Relaxed crystal structures

Pd3PbBi (P-6m2), relaxed in r2SCAN+rVV10:
{"group": "P-6m2", "cell": {"a": 4.53, "c": 5.673}, "sites": [["Pd", "2g", 0, 0, 0.2528], ["Pb", "1c", "1/3", "2/3", 0], ["Pd", "1e", "2/3", "1/3", 0], ["Bi", "1f", "2/3", "1/3", 0.5]]}

NaPb3Bi (I4mm), relaxed in r2SCAN:
{"group": "I4mm", "cell": {"a": 3.669, "c": 22.621}, "sites": [["Na", "2a", 0, 0, 0], ["Bi", "2a", 0, 0, 0.5972], ["Pb", "2a", 0, 0, 0.196], ["Pb", "2a", 0, 0, 0.8032], ["Pb", "2a", 0, 0, 0.3976]]}

LiIn3Bi (I4mm), relaxed in r2SCAN+rVV10:
{"group": "I4mm", "cell": {"a": 3.335, "c": 22.33}, "sites": [["Li", "2a", 0, 0, 0], ["Bi", "2a", 0, 0, 0.5904], ["In", "2a", 0, 0, 0.2061], ["In", "2a", 0, 0, 0.8131], ["In", "2a", 0, 0, 0.4136]]}

LiTl3Bi (I4mm), relaxed in r2SCAN+rVV10:
{"group": "I4mm", "cell": {"a": 3.546, "c": 21.325}, "sites": [["Li", "2a", 0, 0, 0], ["Bi", "2a", 0, 0, 0.5825], ["Tl", "2a", 0, 0, 0.1945], ["Tl", "2a", 0, 0, 0.8146], ["Tl", "2a", 0, 0, 0.4177]]}

LiIn3Bi (P4mm), relaxed in r2SCAN+rVV10:
{"group": "P4mm", "cell": {"a": 3.333, "c": 89.318}, "sites": [["Li", "1a", 0, 0, 0], ["Bi", "1b", 0.5, 0.5, 0.0225], ["Li", "1a", 0, 0, 0.0462], ["Bi", "1b", 0.5, 0.5, 0.0699], ["Li", "1a", 0, 0, 0.0935], ["Bi", "1b", 0.5, 0.5, 0.1173], ["Li", "1a", 0, 0, 0.1409], ["Bi", "1b", 0.5, 0.5, 0.1646], ["Li", "1a", 0, 0, 0.1883], ["Bi", "1b", 0.5, 0.5, 0.2119], ["Li", "1a", 0, 0, 0.2357], ["Bi", "1b", 0.5, 0.5, 0.2594], ["Li", "1a", 0, 0, 0.283], ["Bi", "1b", 0.5, 0.5, 0.3068], ["Li", "1a", 0, 0, 0.3294], ["Bi", "1b", 0.5, 0.5, 0.3531], ["In", "1a", 0, 0, 0.3818], ["In", "1b", 0.5, 0.5, 0.4083], ["In", "1a", 0, 0, 0.434], ["In", "1b", 0.5, 0.5, 0.4598], ["In", "1a", 0, 0, 0.4857], ["In", "1b", 0.5, 0.5, 0.5114], ["In", "1a", 0, 0, 0.5373], ["In", "1b", 0.5, 0.5, 0.5632], ["In", "1a", 0, 0, 0.589], ["In", "1b", 0.5, 0.5, 0.6147], ["In", "1a", 0, 0, 0.6406], ["In", "1b", 0.5, 0.5, 0.6664], ["In", "1a", 0, 0, 0.6923], ["In", "1b", 0.5, 0.5, 0.7181], ["In", "1a", 0, 0, 0.7438], ["In", "1b", 0.5, 0.5, 0.7696], ["In", "1a", 0, 0, 0.7955], ["In", "1b", 0.5, 0.5, 0.8215], ["In", "1a", 0, 0, 0.8474], ["In", "1b", 0.5, 0.5, 0.8735], ["In", "1a", 0, 0, 0.8992], ["In", "1b", 0.5, 0.5, 0.9251], ["In", "1a", 0, 0, 0.9513], ["In", "1b", 0.5, 0.5, 0.977]]}

NaIn3Bi (P4mm), relaxed in r2SCAN+rVV10:
{"group": "P4mm", "cell": {"a": 3.395, "c": 92.259}, "sites": [["Na", "1a", 0, 0, 0], ["Bi", "1b", 0.5, 0.5, 0.0254], ["Na", "1a", 0, 0, 0.0515], ["Bi", "1b", 0.5, 0.5, 0.0775], ["Na", "1a", 0, 0, 0.1036], ["Bi", "1b", 0.5, 0.5, 0.1298], ["Na", "1a", 0, 0, 0.1559], ["Bi", "1b", 0.5, 0.5, 0.182], ["Na", "1a", 0, 0, 0.2081], ["Bi", "1b", 0.5, 0.5, 0.2342], ["Na", "1a", 0, 0, 0.2604], ["Bi", "1b", 0.5, 0.5, 0.2865], ["Na", "1a", 0, 0, 0.3126], ["Bi", "1b", 0.5, 0.5, 0.3386], ["Na", "1a", 0, 0, 0.3641], ["Bi", "1b", 0.5, 0.5, 0.391], ["In", "1a", 0, 0, 0.4172], ["In", "1b", 0.5, 0.5, 0.442], ["In", "1a", 0, 0, 0.4659], ["In", "1b", 0.5, 0.5, 0.4899], ["In", "1a", 0, 0, 0.5143], ["In", "1b", 0.5, 0.5, 0.5384], ["In", "1a", 0, 0, 0.5625], ["In", "1b", 0.5, 0.5, 0.5868], ["In", "1a", 0, 0, 0.6109], ["In", "1b", 0.5, 0.5, 0.635], ["In", "1a", 0, 0, 0.6593], ["In", "1b", 0.5, 0.5, 0.6835], ["In", "1a", 0, 0, 0.7077], ["In", "1b", 0.5, 0.5, 0.7319], ["In", "1a", 0, 0, 0.7563], ["In", "1b", 0.5, 0.5, 0.7806], ["In", "1a", 0, 0, 0.8048], ["In", "1b", 0.5, 0.5, 0.829], ["In", "1a", 0, 0, 0.8533], ["In", "1b", 0.5, 0.5, 0.8774], ["In", "1a", 0, 0, 0.9014], ["In", "1b", 0.5, 0.5, 0.9257], ["In", "1a", 0, 0, 0.95], ["In", "1b", 0.5, 0.5, 0.9736]]}

LiIn3Bi (Cm), relaxed in r2SCAN+rVV10:
{"group": "Cm", "cell": {"a": 9.248, "b": 4.316, "c": 7.862, "beta": 125.02}, "sites": [["Li", "2a", 0, 0, 0], ["Bi", "2a", 0.3668, 0, 0.1418], ["In", "2a", 0.8118, 0, 0.3995], ["In", "2a", 0.2257, 0, 0.622], ["In", "2a", 0.6135, 0, 0.8017]]}

NaIn3Bi (Cm), relaxed in r2SCAN+rVV10:
{"group": "Cm", "cell": {"a": 10.829, "b": 4.513, "c": 7.5, "beta": 132.94}, "sites": [["Na", "2a", 0, 0, 0], ["Bi", "2a", 0.3884, 0, 0.1887], ["In", "2a", 0.7986, 0, 0.4059], ["In", "2a", 0.1973, 0, 0.5999], ["In", "2a", 0.5946, 0, 0.789]]}

LiIn3Bi (R3m), relaxed in r2SCAN+rVV10:
{"group": "R3m", "cell": {"a": 4.643, "c": 24.501}, "sites": [["Bi", "3a", 0, 0, 0], ["In", "3a", 0, 0, 0.1233], ["Li", "3a", 0, 0, 0.3827], ["In", "3a", 0, 0, 0.498], ["In", "3a", 0, 0, 0.6119]]}
